Relaxed surfaces of CdGa4As4Se (R3m)

Miller indices refer to the conventional cell with roughly a = 4.1 Å, c = 50.9 Å. A slab's termination, or an adsorbate's site, needn't be the most stable one. Unless it was free, the lattice is the bulk crystal's, which may come from another functional.

A (11-20) slab (36 As, 9 Cd, 36 Ga and 9 Se atoms), relaxed in r2SCAN with the first 30 atoms held:
90
Lattice="7.0014 0 0 2.3338 16.8173 0 0 0 30.5491" pbc="T T F"
Cd 3.501 0.017 13.253
As 3.501 2.603 13.253
Ga 1.167 3.4 13.253
As 1.167 5.867 13.253
Ga 5.835 6.662 13.253
As 5.835 9.129 13.253
Ga 3.501 9.926 13.253
As 3.501 12.394 13.253
Ga 8.168 13.174 13.253
Se 8.168 15.601 13.253
Cd 7.001 0.017 15.275
As 7.001 2.603 15.275
Ga 4.668 3.4 15.275
As 4.668 5.867 15.275
Ga 2.334 6.662 15.275
As 2.334 9.129 15.275
Ga 7.001 9.926 15.275
As 7.001 12.394 15.275
Ga 4.668 13.174 15.275
Se 4.668 15.601 15.275
Cd 3.501 0.017 17.296
As 3.501 2.603 17.296
Ga 1.167 3.4 17.296
As 1.167 5.867 17.296
Ga 5.835 6.662 17.296
As 5.835 9.129 17.296
Ga 3.501 9.926 17.296
As 3.501 12.394 17.296
Ga 8.168 13.174 17.296
Se 8.168 15.601 17.296
Se 4.749 15.552 6.721
As 7.144 2.796 6.974
As 4.798 5.968 7.043
As 2.475 9.221 7.037
As 7.159 12.455 6.987
Cd 0.327 0.265 7.388
Ga 5.02 13.372 7.625
Ga 4.996 3.631 7.699
Ga 2.672 6.896 7.728
Ga 7.343 10.138 7.711
Cd 5.813 16.74 8.886
Ga 1.14 3.369 9.149
Ga 8.153 13.187 9.122
Se 8.206 15.628 9.054
As 3.469 2.524 9.22
Ga 5.821 6.645 9.184
Ga 3.494 9.938 9.168
As 3.496 12.418 9.249
As 1.152 5.844 9.278
As 5.819 9.115 9.277
Se 4.718 15.648 11.117
As 7.019 2.582 11.222
Ga 4.68 3.362 11.242
As 4.676 5.847 11.234
As 2.35 9.147 11.231
As 7.022 12.428 11.213
Cd 9.314 16.798 11.186
Ga 2.351 6.67 11.269
Ga 7.018 9.951 11.27
Ga 4.684 13.217 11.263
As 7.019 2.582 19.327
Ga 4.68 3.362 19.307
As 4.676 5.847 19.315
Ga 2.351 6.67 19.28
As 2.35 9.147 19.318
Ga 7.018 9.951 19.28
As 7.022 12.428 19.336
Ga 4.684 13.217 19.286
Se 4.718 15.648 19.432
Cd 9.314 16.798 19.363
As 3.469 2.524 21.329
As 1.152 5.844 21.271
As 5.819 9.115 21.272
As 3.496 12.418 21.3
Ga 1.14 3.369 21.4
Ga 5.821 6.645 21.365
Ga 3.494 9.938 21.381
Ga 8.153 13.187 21.427
Se 8.206 15.628 21.495
Cd 5.813 16.74 21.664
Ga 2.672 6.896 22.821
Ga 7.343 10.138 22.838
Ga 4.996 3.631 22.85
Ga 5.02 13.372 22.924
Cd 0.327 0.265 23.162
As 4.798 5.968 23.506
As 2.475 9.221 23.512
As 7.144 2.796 23.575
As 7.159 12.455 23.562
Se 4.749 15.552 23.828
